La2Lu2SiGeO (Cmcm)

This crystal was derived from La2Y2Ge2O (I4/mmm; itself a constructed crystal) by replacing Y by Lu, then making a 1 + 1 superlattice of Ge and Si (001) planes (on the ordered crystal's own axes), then rearranging the Si and Ge atoms into a pattern of space group Cmcm.

Method
Our DFT code relaxed the cell in r2SCAN, with our DFT code's soft PAW datasets, plane waves to 500 eV, Gaussian smearing of 0.1 eV. That geometry also served for the hybrid HSE06 (our DFT code). A copy was also relaxed with PBEsol (our DFT code) and the machine-learned potential SevenNet-l3i5.

Computing times, on virtual CPUs of a shared AMD EPYC server
Method | k-points | One run
r2SCAN (our DFT code) | 5×5×5 | 2.4 min on 1 CPU
r2SCAN (VASP) | 5×5×5 | not given
PBEsol (our DFT code) | 5×5×5 | 1.7 min on 1 CPU
HSE06 (our DFT code) | 5×5×5 | 1.9 min on 8 CPUs
HISS (our DFT code) | 5×5×5 | 1.8 min on 8 CPUs
SevenNet-l3i5 | n/a | under 1 s on 1 CPU
One run is the wall time to compute the 14-atom cell from scratch, at fixed geometry with those k-points, plus any analysis of its bands, orbitals and charges, which differs between methods.

HSE06 tends to make a metal's bands too wide and its moments too large, so a GGA is often nearer to measurement. The density of states is a broadened average over interpolated bands, and can be 20% or more from the value at the Fermi level itself. The k-mesh alone can make changes of about 3% in the density of states, so its trend here is hardly resolved.

Structure
data_La2Lu2SiGeO
_symmetry_space_group_name_H-M 'Cmcm'
_symmetry_Int_Tables_number 63
_cell_length_a 6.333
_cell_length_b 16.201
_cell_length_c 6.334
_cell_angle_alpha 90
_cell_angle_beta 90
_cell_angle_gamma 90
loop_
_atom_site_label
_atom_site_fract_x
_atom_site_fract_y
_atom_site_fract_z
O1 0 0.2498 0.75
Si1 0 0.3743 0.25
Ge1 0 0.1246 0.25
Lu1 0.25 0.25 0
La1 0 0.5744 0.25
La2 0 0.0751 0.75

Properties
Method | Formation energy (eV/atom) | Volume per atom (Å³) | Bulk modulus (GPa) | Density of states within 0.4 eV of E_F (states/eV per atom)
r2SCAN | −1.536 | 23.21 | n/a | 0.69
HSE06 | n/a | n/a | n/a | 0.60
PBEsol | −1.427 | 22.44 | n/a | 0.73
SevenNet-l3i5 | −1.452 | 23.21 | 95 | n/a

It has no band gap in r2SCAN. It has none in HSE06 or HISS either.

Stability
At 0 K, SevenNet-l3i5 finds no imaginary vibration in a supercell of 56 atoms.